Relaxed structures: VNbCSn

In VNbCSn, one V atom in 8 was replaced by Cr, Zr or Mo. All runs used one cell of 32 atoms, in which the atoms and the lattice relaxed.

VNbCSn (P-3m1), relaxed in PBEsol:
{"group": "P-3m1", "cell": {"a": 3.165, "c": 13.282}, "sites": [["C", "1a", 0, 0, 0], ["C", "1b", 0, 0, 0.5], ["Nb", "2d", "1/3", "2/3", 0.9121], ["Sn", "2d", "1/3", "2/3", 0.2645], ["V", "2d", "1/3", "2/3", 0.5707]]}

VNbCSn (P-3m1), relaxed in r2SCAN+rVV10:
{"group": "P-3m1", "cell": {"a": 3.186, "c": 13.292}, "sites": [["C", "1a", 0, 0, 0], ["C", "1b", 0, 0, 0.5], ["Nb", "2d", "1/3", "2/3", 0.0881], ["Sn", "2d", "1/3", "2/3", 0.7355], ["V", "2d", "1/3", "2/3", 0.4297]]}

VNbCSn (P-3m1), relaxed in HSE06:
{"group": "P-3m1", "cell": {"a": 3.192, "c": 13.202}, "sites": [["C", "1a", 0, 0, 0], ["C", "1b", 0, 0, 0.5], ["Nb", "2d", "1/3", "2/3", 0.9131], ["Sn", "2d", "1/3", "2/3", 0.2643], ["V", "2d", "1/3", "2/3", 0.5674]]}

Cr substituting for V in VNbCSn (P-3m1), 1 in 8, spin-polarized, relaxed in r2SCAN (doubtful):
{"group": "P3m1", "cell": {"a": 6.378, "c": 13.435}, "sites": [["C", "1b", "1/3", "2/3", 0.4992], ["C", "1b", "1/3", "2/3", 0.9997], ["C", "3d", 0.3306, 0.1653, 0.4999], ["C", "3d", 0.3333, 0.1667, 0.9998], ["Cr", "1a", 0, 0, 0.4298], ["Nb", "1a", 0, 0, 0.0882], ["Nb", "1c", "2/3", "1/3", 0.9116], ["Nb", "3d", 0.0003, 0.5002, 0.087], ["Nb", "3d", 0.1667, 0.3334, 0.9123], ["Sn", "1a", 0, 0, 0.7362], ["Sn", "1c", "2/3", "1/3", 0.2636], ["Sn", "3d", 0.0003, 0.5001, 0.7364], ["Sn", "3d", 0.1664, 0.3327, 0.2634], ["V", "1c", "2/3", "1/3", 0.5715], ["V", "3d", 0.167, 0.334, 0.5711], ["V", "3d", 0.5013, 0.0025, 0.4302]]}

Cr substituting for V in VNbCSn (P-3m1), 1 in 8, spin-polarized, relaxed in PBEsol:
{"group": "P3m1", "cell": {"a": 6.323, "c": 13.274}, "sites": [["C", "1b", "1/3", "2/3", 0.0001], ["C", "1b", "1/3", "2/3", 0.4993], ["C", "3d", 0.3307, 0.1653, 0.4988], ["C", "3d", 0.3339, 0.1669, 0.0002], ["Cr", "1a", 0, 0, 0.4332], ["Nb", "1a", 0, 0, 0.0882], ["Nb", "1c", "2/3", "1/3", 0.9115], ["Nb", "3d", 0.0001, 0.5, 0.0884], ["Nb", "3d", 0.1667, 0.3334, 0.912], ["Sn", "1a", 0, 0, 0.7354], ["Sn", "1c", "2/3", "1/3", 0.2649], ["Sn", "3d", 0.1651, 0.3301, 0.2658], ["Sn", "3d", 0.5001, 0.0001, 0.735], ["V", "1c", "2/3", "1/3", 0.5699], ["V", "3d", 0.1667, 0.3334, 0.5702], ["V", "3d", 0.5, 0.0001, 0.4288]]}

Cr substituting for V in VNbCSn (P-3m1), 1 in 8, spin-polarized, relaxed in r2SCAN+rVV10 (doubtful):
{"group": "P3m1", "cell": {"a": 6.359, "c": 13.381}, "sites": [["C", "1b", "1/3", "2/3", 0.4992], ["C", "1b", "1/3", "2/3", 0.9997], ["C", "3d", 0.3306, 0.1653, 0.5], ["C", "3d", 0.3333, 0.1667, 0.9998], ["Cr", "1a", 0, 0, 0.4293], ["Nb", "1a", 0, 0, 0.0887], ["Nb", "1c", "2/3", "1/3", 0.9111], ["Nb", "3d", 0.0002, 0.5001, 0.0875], ["Nb", "3d", 0.1667, 0.3335, 0.9117], ["Sn", "1a", 0, 0, 0.7358], ["Sn", "1c", "2/3", "1/3", 0.264], ["Sn", "3d", 0.0002, 0.5001, 0.7361], ["Sn", "3d", 0.1663, 0.3327, 0.2638], ["V", "1c", "2/3", "1/3", 0.572], ["V", "3d", 0.167, 0.334, 0.5714], ["V", "3d", 0.5012, 0.0024, 0.4299]]}

Zr substituting for V in VNbCSn (P-3m1), 1 in 8, relaxed in r2SCAN:
{"group": "P3m1", "cell": {"a": 6.428, "c": 13.468}, "sites": [["C", "1b", "1/3", "2/3", 0.502], ["C", "1b", "1/3", "2/3", 0.9977], ["C", "3d", 0.33, 0.165, 0.9979], ["C", "3d", 0.3424, 0.1712, 0.5068], ["Nb", "1a", 0, 0, 0.0876], ["Nb", "1c", "2/3", "1/3", 0.9125], ["Nb", "3d", 0.1662, 0.3323, 0.9114], ["Nb", "3d", 0.5003, 0.0005, 0.0827], ["Sn", "1a", 0, 0, 0.7365], ["Sn", "1c", "2/3", "1/3", 0.263], ["Sn", "3d", 0.0005, 0.5002, 0.7378], ["Sn", "3d", 0.1742, 0.3484, 0.2565], ["V", "1c", "2/3", "1/3", 0.576], ["V", "3d", 0.0003, 0.5001, 0.4353], ["V", "3d", 0.1688, 0.3376, 0.5739], ["Zr", "1a", 0, 0, 0.4179]]}

Zr substituting for V in VNbCSn (P-3m1), 1 in 8, relaxed in PBEsol:
{"group": "P3m1", "cell": {"a": 6.368, "c": 13.408}, "sites": [["C", "1b", "1/3", "2/3", 0.502], ["C", "1b", "1/3", "2/3", 0.9976], ["C", "3d", 0.3308, 0.1654, 0.998], ["C", "3d", 0.3425, 0.1712, 0.5067], ["Nb", "1a", 0, 0, 0.0875], ["Nb", "1c", "2/3", "1/3", 0.9121], ["Nb", "3d", 0.1662, 0.3324, 0.9112], ["Nb", "3d", 0.5002, 0.0003, 0.0833], ["Sn", "1a", 0, 0, 0.7362], ["Sn", "1c", "2/3", "1/3", 0.2635], ["Sn", "3d", 0.0008, 0.5004, 0.7375], ["Sn", "3d", 0.1736, 0.3471, 0.2569], ["V", "1c", "2/3", "1/3", 0.5769], ["V", "3d", 0.1684, 0.3369, 0.5744], ["V", "3d", 0.5003, 0.0005, 0.434], ["Zr", "1a", 0, 0, 0.4179]]}

Zr substituting for V in VNbCSn (P-3m1), 1 in 8, relaxed in r2SCAN+rVV10:
{"group": "P3m1", "cell": {"a": 6.409, "c": 13.425}, "sites": [["C", "1b", "1/3", "2/3", 0.5019], ["C", "1b", "1/3", "2/3", 0.9977], ["C", "3d", 0.3299, 0.1649, 0.9979], ["C", "3d", 0.3425, 0.1713, 0.5068], ["Nb", "1a", 0, 0, 0.0883], ["Nb", "1c", "2/3", "1/3", 0.912], ["Nb", "3d", 0.1661, 0.3323, 0.911], ["Nb", "3d", 0.5003, 0.0006, 0.0831], ["Sn", "1a", 0, 0, 0.7362], ["Sn", "1c", "2/3", "1/3", 0.2633], ["Sn", "3d", 0.0005, 0.5003, 0.7376], ["Sn", "3d", 0.1742, 0.3485, 0.2568], ["V", "1c", "2/3", "1/3", 0.5765], ["V", "3d", 0.0002, 0.5001, 0.4345], ["V", "3d", 0.1688, 0.3375, 0.5744], ["Zr", "1a", 0, 0, 0.4176]]}

Zr substituting for V in VNbCSn (P-3m1), 1 in 8, relaxed in HSE06:
{"group": "P3m1", "cell": {"a": 6.405, "c": 13.374}, "sites": [["C", "1b", "1/3", "2/3", 0.5013], ["C", "1b", "1/3", "2/3", 0.9975], ["C", "3d", 0.3298, 0.1649, 0.9976], ["C", "3d", 0.3424, 0.1712, 0.5073], ["Nb", "1a", 0, 0, 0.0867], ["Nb", "1c", "2/3", "1/3", 0.913], ["Nb", "3d", 0.1662, 0.3324, 0.9117], ["Nb", "3d", 0.5002, 0.0005, 0.0819], ["Sn", "1a", 0, 0, 0.7361], ["Sn", "1c", "2/3", "1/3", 0.2621], ["Sn", "3d", 0, 0.5, 0.7379], ["Sn", "3d", 0.174, 0.348, 0.2563], ["V", "1c", "2/3", "1/3", 0.5748], ["V", "3d", 0.0009, 0.5005, 0.4373], ["V", "3d", 0.1696, 0.3392, 0.573], ["Zr", "1a", 0, 0, 0.4191]]}

Mo substituting for V in VNbCSn (P-3m1), 1 in 8, relaxed in r2SCAN:
{"group": "P3m1", "cell": {"a": 6.41, "c": 13.333}, "sites": [["C", "1b", "1/3", "2/3", 0.5004], ["C", "1b", "1/3", "2/3", 0.9997], ["C", "3d", 0.3335, 0.1667, 0.9996], ["C", "3d", 0.3401, 0.1701, 0.5016], ["Mo", "1a", 0, 0, 0.428], ["Nb", "1a", 0, 0, 0.0863], ["Nb", "1c", "2/3", "1/3", 0.9124], ["Nb", "3d", 0.1667, 0.3334, 0.9123], ["Nb", "3d", 0.5002, 0.0004, 0.0871], ["Sn", "1a", 0, 0, 0.7361], ["Sn", "1c", "2/3", "1/3", 0.2641], ["Sn", "3d", 0.0006, 0.5003, 0.736], ["Sn", "3d", 0.1679, 0.3357, 0.2629], ["V", "1c", "2/3", "1/3", 0.5721], ["V", "3d", 0.0019, 0.501, 0.4303], ["V", "3d", 0.1678, 0.3357, 0.5704]]}

Mo substituting for V in VNbCSn (P-3m1), 1 in 8, relaxed in PBEsol:
{"group": "P3m1", "cell": {"a": 6.339, "c": 13.315}, "sites": [["C", "1b", "1/3", "2/3", 0.5003], ["C", "1b", "1/3", "2/3", 0.9996], ["C", "3d", 0.3334, 0.1667, 0.9996], ["C", "3d", 0.3394, 0.1697, 0.5019], ["Mo", "1a", 0, 0, 0.4266], ["Nb", "1a", 0, 0, 0.0868], ["Nb", "1c", "2/3", "1/3", 0.912], ["Nb", "3d", 0.1667, 0.3334, 0.9119], ["Nb", "3d", 0.5002, 0.0004, 0.0873], ["Sn", "1a", 0, 0, 0.7359], ["Sn", "1c", "2/3", "1/3", 0.2642], ["Sn", "3d", 0.0005, 0.5002, 0.736], ["Sn", "3d", 0.1679, 0.3359, 0.2628], ["V", "1c", "2/3", "1/3", 0.5731], ["V", "3d", 0.0016, 0.5008, 0.4291], ["V", "3d", 0.1679, 0.3358, 0.5719]]}

Mo substituting for V in VNbCSn (P-3m1), 1 in 8, relaxed in r2SCAN+rVV10:
{"group": "P3m1", "cell": {"a": 6.388, "c": 13.302}, "sites": [["C", "1b", "1/3", "2/3", 0.5004], ["C", "1b", "1/3", "2/3", 0.9997], ["C", "3d", 0.3335, 0.1667, 0.9996], ["C", "3d", 0.3403, 0.1702, 0.5017], ["Mo", "1a", 0, 0, 0.4274], ["Nb", "1a", 0, 0, 0.0869], ["Nb", "1c", "2/3", "1/3", 0.9118], ["Nb", "3d", 0.1667, 0.3334, 0.9118], ["Nb", "3d", 0.5002, 0.0004, 0.0875], ["Sn", "1a", 0, 0, 0.7359], ["Sn", "1c", "2/3", "1/3", 0.2643], ["Sn", "3d", 0.0007, 0.5003, 0.7359], ["Sn", "3d", 0.1679, 0.3358, 0.263], ["V", "1c", "2/3", "1/3", 0.5728], ["V", "3d", 0.0019, 0.501, 0.4297], ["V", "3d", 0.1679, 0.3357, 0.5711]]}

Mo substituting for V in VNbCSn (P-3m1), 1 in 8, relaxed in HSE06:
{"group": "P3m1", "cell": {"a": 6.395, "c": 13.212}, "sites": [["C", "1b", "1/3", "2/3", 0.5003], ["C", "1b", "1/3", "2/3", 0.9997], ["C", "3d", 0.3337, 0.1668, 0.9996], ["C", "3d", 0.3388, 0.1694, 0.5016], ["Mo", "1a", 0, 0, 0.429], ["Nb", "1a", 0, 0, 0.0852], ["Nb", "1c", "2/3", "1/3", 0.9131], ["Nb", "3d", 0.1668, 0.3335, 0.9129], ["Nb", "3d", 0.5002, 0.0004, 0.0864], ["Sn", "1a", 0, 0, 0.7361], ["Sn", "1c", "2/3", "1/3", 0.2641], ["Sn", "3d", 0.0007, 0.5003, 0.7358], ["Sn", "3d", 0.1679, 0.3358, 0.263], ["V", "1c", "2/3", "1/3", 0.5705], ["V", "3d", 0.001, 0.5005, 0.4323], ["V", "3d", 0.1682, 0.3363, 0.5689]]}
